Relaxed surfaces of TaRuSb (F-43m)

Miller indices refer to the conventional cell with roughly a = 6.2 Å. A slab's termination, or an adsorbate's site, needn't be the most stable one. Unless it was free, the lattice is the bulk crystal's, which may come from another functional.

A (110) slab with NH3 added as an adsorbate (H3NRu8Sb8Ta8), relaxed in r2SCAN+rVV10 with the first 12 atoms held:
28
Lattice="4.3393 6.1367 0 -4.3393 6.1367 0 0 0 21.4089" pbc="T T F"
Sb 0 3.226 5.965
Sb 0 9.362 5.965
Ru -2.17 7.622 6.335
Ru 2.17 7.622 6.335
Ta 0 0.017 6.364
Ta 0 6.154 6.364
Ta -2.17 9.136 8.286
Ta 2.17 9.136 8.286
Ru 0 4.602 8.353
Sb -2.17 6.081 8.435
Sb 2.17 6.081 8.435
Ru 0 10.738 8.353
Sb 0.034 3.016 10.48
Ru -2.171 7.642 10.541
Sb -0.036 9.153 10.481
Ta 0.002 6.091 10.605
Ru 2.169 7.696 10.55
Ta -0.004 12.227 10.606
Ta -2.172 3.136 12.514
Ta 2.167 3.172 12.647
Ru 0.023 4.584 12.566
Ru -0.024 10.719 12.568
Sb -2.171 6.256 12.888
Sb 2.169 6.354 12.952
N -2.197 9.141 14.895
H 1.321 2.485 15.194
H -1.381 8.622 15.209
H 2.138 3.925 15.327

A (110) slab with NH3 added as an adsorbate (H3NRu8Sb8Ta8), relaxed in r2SCAN+rVV10 with the first 12 atoms held:
28
Lattice="4.3393 6.1367 0 -4.3393 6.1367 0 0 0 21.4089" pbc="T T F"
Sb 0 3.226 5.965
Sb 0 9.362 5.965
Ru -2.17 7.622 6.335
Ru 2.17 7.622 6.335
Ta 0 0.017 6.364
Ta 0 6.154 6.364
Ta -2.17 9.136 8.286
Ta 2.17 9.136 8.286
Ru 0 4.602 8.353
Sb -2.17 6.081 8.435
Sb 2.17 6.081 8.435
Ru 0 10.738 8.353
Sb 0 3.036 10.482
Ru -2.173 7.663 10.547
Ru 2.173 7.663 10.547
Sb 0 9.144 10.476
Ta 0 6.071 10.624
Ta 0 12.211 10.625
Ta -2.173 9.192 12.547
Ta 2.174 9.193 12.547
Ru 0 10.674 12.576
Ru 0 4.449 12.696
Sb -2.169 6.275 12.907
Sb 2.169 6.275 12.907
N -0.008 4.281 14.992
H -0.017 3.333 15.35
H -0.824 4.765 15.351
H 0.812 4.752 15.36

A (110) slab with NH3 added as an adsorbate (H3NRu8Sb8Ta8), relaxed in HSE06+D4 with the first 12 atoms held:
28
Lattice="4.3393 6.1367 0 -4.3393 6.1367 0 0 0 21.4089" pbc="T T F"
Sb 0 3.226 5.965
Sb 0 9.362 5.965
Ru -2.17 7.622 6.335
Ru 2.17 7.622 6.335
Ta 0 0.017 6.364
Ta 0 6.154 6.364
Ta -2.17 9.136 8.286
Ta 2.17 9.136 8.286
Ru 0 4.602 8.353
Sb -2.17 6.081 8.435
Sb 2.17 6.081 8.435
Ru 0 10.738 8.353
Sb 0.034 2.997 10.441
Sb -0.034 9.135 10.443
Ru -2.17 7.648 10.502
Ru 2.169 7.702 10.515
Ta 0.001 6.083 10.58
Ta -0.002 12.219 10.581
Ta -2.17 3.148 12.454
Ru 0.023 4.568 12.52
Ru -0.021 10.704 12.526
Ta 2.17 3.176 12.584
Sb -2.168 6.303 12.835
Sb 2.171 6.402 12.9
N 2.106 3.027 14.827
H 1.279 2.511 15.11
H 2.091 3.955 15.242
H -1.427 8.649 15.165
